Relaxed structures from a DFT study of P on Ir's site at the coherent twin boundary on (111) in Ir (Fm-3m)

They can include metastable forms and reference structures, such as a clean host or a free molecule. Learned potentials proposed many of the starting structures, and made any amorphous part.

A guest at one site (Ir191P), relaxed in r2SCAN:
192
Lattice="8.1569 -4.7094 0 0 9.4187 0 0 0 35.5277" pbc="T T T"
Ir 4.078 -2.355 -0.002
Ir 6.797 -2.354 -0.002
Ir 2.719 0 -0.001
Ir 5.44 -0.001 0.002
Ir 1.36 2.354 -0.001
Ir 4.078 2.354 -0.001
Ir 6.798 2.355 -0.002
Ir 0 4.709 -0.002
Ir 2.719 4.712 0.002
Ir 5.438 4.709 -0.002
Ir 8.154 4.708 0.002
Ir 1.36 7.064 -0.002
Ir 5.438 -3.14 2.216
Ir 1.359 -0.783 2.218
Ir 4.078 -0.783 2.218
Ir 6.801 -0.787 2.228
Ir 0.002 1.569 2.218
Ir 2.719 1.57 2.224
Ir 5.436 1.569 2.218
Ir 1.361 3.924 2.218
Ir 4.077 3.924 2.218
Ir 6.793 3.922 2.228
Ir 0 6.279 2.216
Ir 2.719 6.284 2.228
Ir 6.8 -3.921 4.445
Ir 5.433 -1.57 4.445
Ir 8.151 -1.567 4.434
Ir 1.361 0.786 4.446
Ir 4.077 0.786 4.446
Ir 6.795 0.789 4.445
Ir 2.719 3.138 4.446
Ir 5.443 3.143 4.434
Ir 1.357 5.49 4.445
Ir 4.081 5.49 4.445
Ir 0.005 7.849 4.445
Ir 2.719 7.843 4.434
Ir 6.798 -2.352 6.65
Ir 0.008 0.005 6.657
Ir 2.719 0.006 6.672
Ir 5.43 0.005 6.657
Ir 8.155 -0.002 6.65
Ir 1.365 2.352 6.672
Ir 4.073 2.352 6.672
Ir 6.797 2.358 6.65
Ir 2.719 4.7 6.657
Ir 5.44 4.707 6.65
Ir 1.362 7.063 6.65
Ir 4.076 7.063 6.65
Ir 5.438 -3.14 8.878
Ir 1.355 -0.78 8.878
Ir 4.083 -0.78 8.878
Ir 6.802 -0.788 8.878
Ir 0.002 1.563 8.878
P 2.719 1.57 8.878
Ir 5.436 1.563 8.878
Ir 1.366 3.926 8.878
Ir 4.072 3.926 8.878
Ir 6.792 3.922 8.878
Ir 0 6.279 8.878
Ir 2.719 6.285 8.878
Ir 6.798 -2.352 11.107
Ir 0.008 0.005 11.1
Ir 2.719 0.006 11.085
Ir 5.43 0.005 11.1
Ir 8.155 -0.002 11.107
Ir 1.365 2.352 11.085
Ir 4.073 2.352 11.085
Ir 6.797 2.358 11.107
Ir 2.719 4.7 11.1
Ir 5.44 4.707 11.107
Ir 1.362 7.063 11.107
Ir 4.076 7.063 11.107
Ir 6.8 -3.921 13.312
Ir 5.433 -1.57 13.312
Ir 8.151 -1.567 13.323
Ir 1.361 0.786 13.311
Ir 4.077 0.786 13.311
Ir 6.795 0.789 13.312
Ir 2.719 3.138 13.311
Ir 5.443 3.143 13.323
Ir 1.357 5.49 13.312
Ir 4.081 5.49 13.312
Ir 0.005 7.849 13.312
Ir 2.719 7.843 13.323
Ir 5.438 -3.14 15.541
Ir 1.359 -0.783 15.539
Ir 4.078 -0.783 15.539
Ir 6.801 -0.787 15.529
Ir 0.002 1.569 15.539
Ir 2.719 1.57 15.533
Ir 5.436 1.569 15.539
Ir 1.361 3.924 15.539
Ir 4.077 3.924 15.539
Ir 6.793 3.922 15.529
Ir 0 6.279 15.541
Ir 2.719 6.284 15.529
Ir 4.078 -2.355 17.759
Ir 6.797 -2.354 17.759
Ir 2.719 0 17.758
Ir 5.44 -0.001 17.755
Ir 1.36 2.354 17.758
Ir 4.078 2.354 17.758
Ir 6.798 2.355 17.759
Ir 0 4.709 17.759
Ir 2.719 4.712 17.755
Ir 5.438 4.709 17.759
Ir 8.154 4.708 17.755
Ir 1.36 7.064 17.759
Ir 6.797 -3.924 19.977
Ir 2.719 -1.569 19.978
Ir 5.438 -1.57 19.977
Ir 1.361 0.786 19.98
Ir 4.077 0.786 19.98
Ir 6.797 0.785 19.977
Ir 0 3.139 19.978
Ir 2.719 3.138 19.98
Ir 5.437 3.139 19.978
Ir 1.359 5.494 19.977
Ir 4.079 5.494 19.977
Ir 0 7.849 19.977
Ir 5.438 -3.14 22.203
Ir 1.359 -0.785 22.203
Ir 4.079 -0.785 22.203
Ir 6.797 -0.785 22.201
Ir 0 1.57 22.203
Ir 2.719 1.57 22.204
Ir 5.438 1.57 22.203
Ir 1.359 3.925 22.203
Ir 4.079 3.925 22.203
Ir 6.798 3.925 22.201
Ir 0 6.279 22.203
Ir 2.719 6.279 22.201
Ir 4.078 -2.355 24.412
Ir 6.797 -2.355 24.412
Ir -0.001 0 24.412
Ir 2.719 0 24.412
Ir 5.439 0 24.412
Ir 1.36 2.354 24.412
Ir 4.078 2.354 24.412
Ir 6.797 2.355 24.412
Ir 0 4.709 24.412
Ir 2.719 4.71 24.412
Ir 5.438 4.709 24.412
Ir 1.36 7.064 24.412
Ir 6.797 -3.924 26.642
Ir 2.719 -1.57 26.642
Ir 5.438 -1.57 26.642
Ir 1.36 0.785 26.642
Ir 4.078 0.785 26.642
Ir 6.798 0.785 26.642
Ir 0 3.139 26.642
Ir 2.719 3.139 26.642
Ir 5.438 3.139 26.642
Ir 1.359 5.494 26.642
Ir 4.079 5.494 26.642
Ir 0 7.849 26.642
Ir 4.078 -2.355 28.873
Ir 6.797 -2.355 28.873
Ir -0.001 0 28.872
Ir 2.719 0 28.873
Ir 5.439 0 28.872
Ir 1.36 2.354 28.873
Ir 4.078 2.354 28.873
Ir 6.797 2.355 28.873
Ir 0 4.709 28.873
Ir 2.719 4.71 28.872
Ir 5.438 4.709 28.873
Ir 1.36 7.064 28.873
Ir 5.438 -3.14 31.082
Ir 1.359 -0.785 31.082
Ir 4.079 -0.785 31.082
Ir 6.797 -0.785 31.084
Ir 0 1.57 31.082
Ir 2.719 1.57 31.081
Ir 5.438 1.57 31.082
Ir 1.359 3.925 31.082
Ir 4.079 3.925 31.082
Ir 6.798 3.925 31.084
Ir 0 6.279 31.082
Ir 2.719 6.279 31.084
Ir 6.797 -3.924 33.307
Ir 2.719 -1.569 33.306
Ir 5.438 -1.57 33.307
Ir 1.361 0.786 33.305
Ir 4.077 0.786 33.305
Ir 6.797 0.785 33.307
Ir 0 3.139 33.306
Ir 2.719 3.138 33.305
Ir 5.437 3.139 33.306
Ir 1.359 5.494 33.307
Ir 4.079 5.494 33.307
Ir 0 7.849 33.307

A guest at one site (Ir191P), relaxed in r2SCAN:
192
Lattice="8.1569 -4.7094 0 0 9.4187 0 0 0 35.5277" pbc="T T T"
Ir 5.437 -3.136 2.216
Ir 1.359 -0.779 2.195
Ir 4.066 -0.778 2.216
Ir 6.794 -0.786 2.216
Ir 0.005 1.567 2.195
Ir 2.714 1.567 2.195
Ir 5.439 1.573 2.216
Ir 1.359 3.91 2.216
Ir 4.082 3.924 2.216
Ir 6.81 3.932 2.216
Ir 0.002 6.277 2.216
Ir 2.716 6.277 2.216
Ir 6.818 -3.919 4.424
Ir 2.704 -1.555 4.424
Ir 5.433 -1.567 4.435
Ir 4.058 0.791 4.424
Ir 6.797 0.785 4.439
Ir 0.005 3.119 4.424
Ir 2.714 3.119 4.424
Ir 5.443 3.142 4.435
Ir 1.359 5.489 4.435
Ir 4.078 5.494 4.439
Ir 0.015 7.864 4.424
P 1.359 0.785 4.788
Ir 4.082 -2.353 6.648
Ir 6.795 -2.353 6.636
Ir 2.722 -0.001 6.645
Ir 5.439 -0.004 6.648
Ir 1.359 2.358 6.645
Ir 4.081 2.356 6.636
Ir 6.794 2.356 6.648
Ir 0.003 4.712 6.648
Ir 2.716 4.712 6.648
Ir 5.437 4.706 6.648
Ir 8.154 4.708 6.645
Ir 1.359 7.061 6.636
Ir 1.359 -0.785 8.881
Ir 4.088 -0.791 8.902
Ir 6.801 -0.785 8.874
Ir 0 1.57 8.881
Ir 2.719 1.57 8.881
Ir 5.436 1.567 8.874
Ir 8.155 1.573 8.874
Ir 1.359 3.936 8.902
Ir 4.075 3.924 8.874
Ir 6.788 3.919 8.902
Ir 2.721 6.282 8.874
Ir 5.44 6.276 8.874
Ir 4.08 -2.356 11.112
Ir 6.798 -2.355 11.107
Ir -0.001 0 11.106
Ir 2.72 0 11.106
Ir 5.44 -0.001 11.112
Ir 1.359 2.356 11.106
Ir 4.077 2.354 11.107
Ir 6.796 2.353 11.112
Ir 0 4.711 11.112
Ir 2.719 4.711 11.112
Ir 5.436 4.709 11.112
Ir 1.359 7.065 11.107
Ir 6.798 -3.924 13.318
Ir 2.718 -1.57 13.318
Ir 5.438 -1.57 13.319
Ir 1.359 0.785 13.317
Ir 4.078 0.785 13.318
Ir 6.797 0.785 13.313
Ir 0 3.139 13.318
Ir 2.719 3.139 13.318
Ir 5.438 3.139 13.319
Ir 1.359 5.494 13.319
Ir 4.078 5.494 13.313
Ir 0.001 7.849 13.318
Ir 5.438 -3.139 15.541
Ir 1.359 -0.785 15.54
Ir 4.079 -0.785 15.541
Ir 6.797 -0.786 15.541
Ir 0 1.57 15.54
Ir 2.719 1.57 15.54
Ir 5.437 1.57 15.541
Ir 1.359 3.925 15.541
Ir 4.078 3.924 15.541
Ir 6.797 3.924 15.541
Ir 0.001 6.279 15.541
Ir 2.718 6.279 15.541
Ir 4.079 -2.355 17.76
Ir 6.798 -2.355 17.761
Ir 0 0 17.761
Ir 2.719 0 17.761
Ir 5.438 0 17.76
Ir 1.359 2.355 17.761
Ir 4.078 2.355 17.761
Ir 6.797 2.354 17.76
Ir 0 4.71 17.76
Ir 2.719 4.71 17.76
Ir 5.437 4.709 17.76
Ir 1.359 7.064 17.761
Ir 6.797 -3.924 19.98
Ir 2.719 -1.57 19.98
Ir 5.438 -1.57 19.981
Ir 1.359 0.785 19.981
Ir 4.078 0.785 19.98
Ir 6.797 0.785 19.98
Ir 0 3.139 19.98
Ir 2.719 3.139 19.98
Ir 5.438 3.14 19.981
Ir 1.359 5.494 19.981
Ir 4.078 5.494 19.98
Ir 0 7.849 19.98
Ir 5.438 -3.14 22.203
Ir 1.359 -0.785 22.204
Ir 4.079 -0.785 22.203
Ir 6.798 -0.785 22.203
Ir 0 1.57 22.204
Ir 2.719 1.57 22.204
Ir 5.438 1.57 22.203
Ir 1.359 3.925 22.203
Ir 4.078 3.924 22.203
Ir 6.797 3.924 22.203
Ir 0 6.279 22.203
Ir 2.719 6.279 22.203
Ir 4.079 -2.355 24.412
Ir 6.797 -2.354 24.412
Ir 0.001 0 24.411
Ir 2.718 0 24.411
Ir 5.438 0 24.412
Ir 1.359 2.354 24.411
Ir 4.079 2.355 24.412
Ir 6.797 2.355 24.412
Ir 0 4.709 24.412
Ir 2.719 4.709 24.412
Ir 5.438 4.709 24.412
Ir 1.359 7.063 24.412
Ir 6.797 -3.924 26.639
Ir 2.719 -1.57 26.639
Ir 5.437 -1.569 26.643
Ir 1.359 0.785 26.642
Ir 4.079 0.785 26.639
Ir 6.797 0.785 26.64
Ir 0 3.14 26.639
Ir 2.719 3.14 26.639
Ir 5.439 3.14 26.643
Ir 1.359 5.494 26.643
Ir 4.078 5.494 26.64
Ir 0 7.848 26.639
Ir 4.079 -2.355 28.871
Ir 6.798 -2.355 28.869
Ir 0.001 0.001 28.867
Ir 2.718 0.001 28.867
Ir 5.438 0 28.871
Ir 1.359 2.354 28.867
Ir 4.078 2.355 28.869
Ir 6.797 2.355 28.871
Ir 0 4.71 28.871
Ir 2.719 4.71 28.871
Ir 5.438 4.709 28.871
Ir 1.359 7.064 28.869
Ir 5.437 -3.139 31.078
Ir 1.359 -0.785 31.077
Ir 4.079 -0.785 31.079
Ir 6.796 -0.785 31.078
Ir 0 1.57 31.077
Ir 2.719 1.57 31.077
Ir 5.439 1.571 31.078
Ir 1.359 3.925 31.079
Ir 4.08 3.925 31.078
Ir 6.797 3.924 31.079
Ir 0.001 6.278 31.078
Ir 2.718 6.278 31.078
Ir 2.72 -1.57 33.295
Ir 5.443 -1.573 33.313
Ir 1.359 0.785 33.301
Ir 4.079 0.784 33.295
Ir 6.797 0.785 33.301
Ir 0 3.141 33.295
Ir 2.719 3.141 33.295
Ir 5.432 3.136 33.313
Ir 8.156 3.139 33.295
Ir 1.359 5.501 33.313
Ir 4.078 5.494 33.301
Ir 6.796 5.494 33.295
Ir 6.795 -2.353 35.517
Ir 0.001 0.001 35.514
Ir 2.718 0.001 35.514
Ir 5.435 0.004 35.523
Ir 8.155 -0.004 35.523
Ir 1.359 2.353 35.514
Ir 4.081 2.356 35.517
Ir 6.802 2.355 35.523
Ir 2.721 4.705 35.523
Ir 5.441 4.713 35.523
Ir 1.359 7.061 35.517
Ir 4.074 7.064 35.523

A guest at one site (Ir191P), relaxed in r2SCAN:
192
Lattice="8.1569 -4.7094 0 0 9.4187 0 0 0 35.5277" pbc="T T T"
Ir 2.719 -0.007 -0.001
Ir 5.441 -0.002 0.008
Ir 1.354 2.358 -0.001
Ir 4.084 2.358 -0.001
Ir 2.719 4.713 0.008
Ir 8.154 4.708 0.008
P 2.719 1.57 1.866
Ir 5.438 -3.14 2.218
Ir 1.365 -0.764 2.231
Ir 4.073 -0.764 2.231
Ir 6.802 -0.787 2.221
Ir 0.021 1.564 2.231
Ir 5.417 1.564 2.231
Ir 1.375 3.909 2.231
Ir 4.063 3.909 2.231
Ir 6.793 3.922 2.221
Ir 0 6.279 2.218
Ir 2.719 6.284 2.221
Ir 2.719 -1.555 4.44
Ir 5.441 -1.569 4.44
Ir 6.798 0.782 4.44
Ir 0.013 3.132 4.44
Ir 5.425 3.132 4.44
Ir 8.154 3.141 4.44
Ir 1.362 5.496 4.44
Ir 4.076 5.496 4.44
Ir 6.797 5.491 4.44
Ir 1.363 0.787 4.463
Ir 4.075 0.787 4.463
Ir 2.719 3.136 4.463
Ir 4.08 -2.351 6.65
Ir 6.8 -2.358 6.65
Ir 6.795 2.351 6.65
Ir 0.004 4.709 6.65
Ir 5.434 4.709 6.65
Ir 1.358 7.068 6.65
Ir 2.719 0.002 6.66
Ir 5.442 -0.003 6.655
Ir 1.361 2.354 6.66
Ir 4.077 2.354 6.66
Ir 2.719 4.714 6.655
Ir 8.152 4.707 6.655
Ir 5.438 -3.14 8.883
Ir 1.359 -0.785 8.887
Ir 4.079 -0.785 8.887
Ir 6.791 -0.781 8.869
Ir -0.001 1.57 8.887
Ir 2.719 1.57 8.881
Ir 5.439 1.57 8.887
Ir 1.359 3.925 8.887
Ir 4.079 3.925 8.887
Ir 6.803 3.928 8.869
Ir 0 6.279 8.883
Ir 2.719 6.272 8.869
Ir 6.796 -2.353 11.109
Ir 0 0 11.112
Ir 2.719 -0.001 11.111
Ir 5.438 0 11.112
Ir 8.155 0 11.109
Ir 1.359 2.355 11.111
Ir 4.079 2.355 11.111
Ir 6.798 2.357 11.109
Ir 2.719 4.71 11.112
Ir 5.44 4.709 11.109
Ir 1.361 7.062 11.109
Ir 4.077 7.062 11.109
Ir 6.797 -3.925 13.319
Ir 2.719 -1.57 13.318
Ir 5.438 -1.57 13.319
Ir 1.359 0.785 13.319
Ir 4.079 0.785 13.319
Ir 6.798 0.784 13.319
Ir 0 3.14 13.318
Ir 2.719 3.14 13.319
Ir 5.438 3.14 13.318
Ir 1.36 5.495 13.319
Ir 4.078 5.495 13.319
Ir -0.001 7.849 13.319
Ir 5.438 -3.14 15.543
Ir 1.36 -0.785 15.542
Ir 4.078 -0.785 15.542
Ir 6.797 -0.785 15.54
Ir 0 1.57 15.542
Ir 2.719 1.57 15.541
Ir 5.438 1.57 15.542
Ir 1.359 3.924 15.542
Ir 4.079 3.924 15.542
Ir 6.798 3.925 15.54
Ir 0 6.279 15.543
Ir 2.719 6.278 15.54
Ir 4.078 -2.355 17.762
Ir 6.798 -2.354 17.762
Ir 0 0 17.762
Ir 2.719 0 17.762
Ir 5.438 0 17.762
Ir 1.36 2.355 17.762
Ir 4.078 2.355 17.762
Ir 6.797 2.355 17.762
Ir 0 4.709 17.762
Ir 2.719 4.71 17.762
Ir 5.438 4.709 17.762
Ir 1.36 7.064 17.762
Ir 6.798 -3.925 19.982
Ir 2.719 -1.57 19.981
Ir 5.438 -1.569 19.982
Ir 1.359 0.785 19.981
Ir 4.079 0.785 19.981
Ir 6.797 0.785 19.982
Ir 0 3.14 19.981
Ir 2.719 3.14 19.981
Ir 5.438 3.14 19.981
Ir 1.36 5.494 19.982
Ir 4.078 5.494 19.982
Ir 0 7.849 19.982
Ir 5.438 -3.14 22.205
Ir 1.36 -0.785 22.205
Ir 4.078 -0.785 22.205
Ir 6.798 -0.785 22.204
Ir 0 1.57 22.205
Ir 2.719 1.57 22.204
Ir 5.438 1.57 22.205
Ir 1.359 3.924 22.205
Ir 4.079 3.924 22.205
Ir 6.797 3.924 22.204
Ir 0 6.279 22.205
Ir 2.719 6.279 22.204
Ir 4.078 -2.355 24.413
Ir 6.797 -2.355 24.413
Ir 0 0 24.414
Ir 2.719 0 24.412
Ir 5.438 0 24.414
Ir 1.359 2.355 24.412
Ir 4.079 2.355 24.412
Ir 6.798 2.355 24.413
Ir 0 4.71 24.413
Ir 2.719 4.71 24.414
Ir 5.438 4.709 24.413
Ir 1.359 7.064 24.413
Ir 6.798 -3.925 26.643
Ir 2.719 -1.569 26.641
Ir 5.438 -1.569 26.643
Ir 1.361 0.786 26.642
Ir 4.077 0.786 26.642
Ir 6.797 0.784 26.643
Ir 0.001 3.139 26.641
Ir 2.719 3.138 26.642
Ir 5.437 3.139 26.641
Ir 1.36 5.494 26.643
Ir 4.078 5.494 26.643
Ir 0 7.85 26.643
Ir 4.078 -2.355 28.87
Ir 6.797 -2.355 28.87
Ir 2.719 0 28.871
Ir 5.44 -0.001 28.875
Ir 1.36 2.355 28.871
Ir 4.078 2.355 28.871
Ir 6.797 2.355 28.87
Ir 0 4.709 28.87
Ir 2.719 4.712 28.875
Ir 5.438 4.709 28.87
Ir 8.154 4.708 28.875
Ir 1.36 7.064 28.87
Ir 5.438 -3.14 31.079
Ir 1.359 -0.784 31.079
Ir 4.079 -0.784 31.079
Ir 6.797 -0.785 31.082
Ir 0.001 1.569 31.079
Ir 2.719 1.57 31.082
Ir 5.437 1.569 31.079
Ir 1.36 3.924 31.079
Ir 4.077 3.924 31.079
Ir 6.798 3.925 31.082
Ir 0 6.279 31.079
Ir 2.719 6.279 31.082
Ir 6.8 -3.921 33.308
Ir 5.434 -1.569 33.308
Ir 8.146 -1.563 33.283
Ir 1.359 0.785 33.3
Ir 4.079 0.785 33.3
Ir 6.795 0.788 33.308
Ir 2.719 3.14 33.3
Ir 5.449 3.146 33.283
Ir 1.358 5.49 33.308
Ir 4.08 5.49 33.308
Ir 0.004 7.85 33.308
Ir 2.719 7.836 33.283
Ir 6.797 -2.35 35.524
Ir 8.153 -0.001 35.524
Ir 6.798 2.359 35.524
Ir 5.442 4.708 35.524
Ir 1.363 7.061 35.524
Ir 4.075 7.061 35.524

A guest at one site (Ir191P), relaxed in r2SCAN:
192
Lattice="8.1569 -4.7094 0 0 9.4187 0 0 0 35.5277" pbc="T T T"
Ir 4.078 -2.355 -0.003
Ir 6.806 -2.369 -0.003
P 0 0 -0.003
Ir 2.702 0 -0.003
Ir 5.438 0 -0.003
Ir 1.351 2.34 -0.003
Ir 4.078 2.355 -0.003
Ir 6.806 2.369 -0.003
Ir 0 4.709 -0.003
Ir 2.719 4.709 -0.003
Ir 5.455 4.709 -0.003
Ir 1.351 7.079 -0.003
Ir 5.445 -3.144 2.21
Ir 1.355 -0.782 2.211
Ir 4.08 -0.788 2.215
Ir 6.799 -0.782 2.215
Ir 0 1.565 2.211
Ir 2.712 1.566 2.21
Ir 5.434 1.57 2.215
Ir 1.358 3.927 2.215
Ir 4.077 3.922 2.215
Ir 6.802 3.927 2.211
Ir 0 6.287 2.21
Ir 2.722 6.279 2.215
Ir 6.799 -3.925 4.44
Ir 2.721 -1.571 4.443
Ir 5.442 -1.571 4.436
Ir 1.358 0.784 4.44
Ir 4.075 0.781 4.436
Ir 6.796 0.789 4.436
Ir 0 3.142 4.443
Ir 2.714 3.139 4.436
Ir 5.436 3.138 4.443
Ir 1.361 5.499 4.436
Ir 4.082 5.491 4.436
Ir 0 7.851 4.44
Ir 4.075 -2.353 6.638
Ir 6.796 -2.355 6.65
Ir 0 0 6.646
Ir 2.719 0.001 6.65
Ir 5.438 0 6.648
Ir 1.361 2.354 6.65
Ir 4.082 2.357 6.638
Ir 6.798 2.354 6.65
Ir 0 4.705 6.638
Ir 2.719 4.709 6.648
Ir 5.438 4.711 6.65
Ir 1.358 7.063 6.65
Ir 5.437 -3.139 8.874
Ir 1.359 -0.785 8.877
Ir 4.078 -0.786 8.877
Ir 6.798 -0.785 8.877
Ir 0 1.569 8.877
Ir 2.72 1.57 8.874
Ir 5.437 1.571 8.877
Ir 1.359 3.924 8.877
Ir 4.079 3.924 8.877
Ir 6.798 3.925 8.877
Ir 0 6.278 8.874
Ir 2.719 6.28 8.877
Ir 4.079 -2.355 11.105
Ir 6.798 -2.354 11.107
Ir 0 0 11.107
Ir 2.719 0 11.107
Ir 5.438 0 11.105
Ir 1.359 2.355 11.107
Ir 4.078 2.355 11.105
Ir 6.797 2.355 11.107
Ir 0 4.71 11.105
Ir 2.719 4.709 11.105
Ir 5.438 4.709 11.107
Ir 1.36 7.064 11.107
Ir 6.797 -3.924 13.316
Ir 2.719 -1.57 13.316
Ir 5.437 -1.57 13.315
Ir 1.36 0.785 13.316
Ir 4.079 0.785 13.315
Ir 6.797 0.784 13.315
Ir 0 3.14 13.316
Ir 2.72 3.14 13.315
Ir 5.437 3.139 13.316
Ir 1.359 5.494 13.315
Ir 4.078 5.495 13.315
Ir 0 7.849 13.316
Ir 5.438 -3.14 15.539
Ir 1.359 -0.785 15.539
Ir 4.078 -0.785 15.54
Ir 6.798 -0.785 15.54
Ir 0 1.57 15.539
Ir 2.719 1.57 15.539
Ir 5.438 1.57 15.54
Ir 1.359 3.925 15.54
Ir 4.078 3.924 15.54
Ir 6.797 3.924 15.539
Ir 0 6.28 15.539
Ir 2.719 6.279 15.54
Ir 4.078 -2.355 17.76
Ir 6.797 -2.355 17.76
Ir 0 0 17.76
Ir 2.719 0 17.76
Ir 5.438 0 17.76
Ir 1.36 2.355 17.76
Ir 4.078 2.355 17.76
Ir 6.797 2.355 17.76
Ir 0 4.709 17.76
Ir 2.719 4.709 17.76
Ir 5.438 4.709 17.76
Ir 1.36 7.064 17.76
Ir 6.797 -3.924 19.981
Ir 2.719 -1.57 19.981
Ir 5.438 -1.57 19.981
Ir 1.359 0.785 19.981
Ir 4.078 0.785 19.981
Ir 6.798 0.785 19.981
Ir 0 3.139 19.981
Ir 2.719 3.139 19.981
Ir 5.438 3.14 19.981
Ir 1.359 5.494 19.981
Ir 4.078 5.495 19.981
Ir 0 7.849 19.981
Ir 5.437 -3.139 22.204
Ir 1.36 -0.785 22.205
Ir 4.079 -0.785 22.205
Ir 6.797 -0.784 22.205
Ir 0 1.57 22.205
Ir 2.719 1.57 22.204
Ir 5.437 1.57 22.205
Ir 1.359 3.925 22.205
Ir 4.078 3.924 22.205
Ir 6.797 3.924 22.205
Ir 0 6.279 22.204
Ir 2.72 6.279 22.205
Ir 4.078 -2.355 24.415
Ir 6.797 -2.355 24.414
Ir 0 0 24.413
Ir 2.719 0 24.414
Ir 5.438 0 24.415
Ir 1.36 2.355 24.414
Ir 4.079 2.355 24.415
Ir 6.798 2.354 24.414
Ir 0 4.709 24.415
Ir 2.719 4.709 24.415
Ir 5.438 4.71 24.414
Ir 1.359 7.064 24.414
Ir 6.798 -3.925 26.644
Ir 2.72 -1.57 26.647
Ir 5.437 -1.571 26.643
Ir 1.359 0.785 26.644
Ir 4.078 0.786 26.643
Ir 6.798 0.785 26.643
Ir 0 3.14 26.647
Ir 2.719 3.139 26.643
Ir 5.437 3.139 26.647
Ir 1.359 5.494 26.643
Ir 4.079 5.495 26.643
Ir 0 7.85 26.644
Ir 4.082 -2.357 28.882
Ir 6.798 -2.354 28.871
Ir 0 0 28.875
Ir 2.719 -0.001 28.871
Ir 5.438 0 28.873
Ir 1.358 2.355 28.871
Ir 4.075 2.353 28.882
Ir 6.796 2.355 28.871
Ir 0 4.713 28.882
Ir 2.719 4.709 28.873
Ir 5.438 4.708 28.871
Ir 1.361 7.065 28.871
Ir 5.436 -3.138 31.077
Ir 1.358 -0.784 31.08
Ir 4.075 -0.781 31.085
Ir 6.796 -0.789 31.085
Ir 0 1.568 31.08
Ir 2.721 1.571 31.077
Ir 5.442 1.571 31.085
Ir 1.361 3.92 31.085
Ir 4.082 3.928 31.085
Ir 6.799 3.925 31.08
Ir 0 6.277 31.077
Ir 2.714 6.28 31.085
Ir 6.802 -3.927 33.309
Ir 2.712 -1.566 33.311
Ir 5.434 -1.57 33.306
Ir 1.355 0.782 33.309
Ir 4.08 0.788 33.306
Ir 6.799 0.782 33.306
Ir 0 3.132 33.311
Ir 2.722 3.14 33.306
Ir 5.445 3.144 33.311
Ir 1.358 5.491 33.306
Ir 4.077 5.497 33.306
Ir 0 7.854 33.309
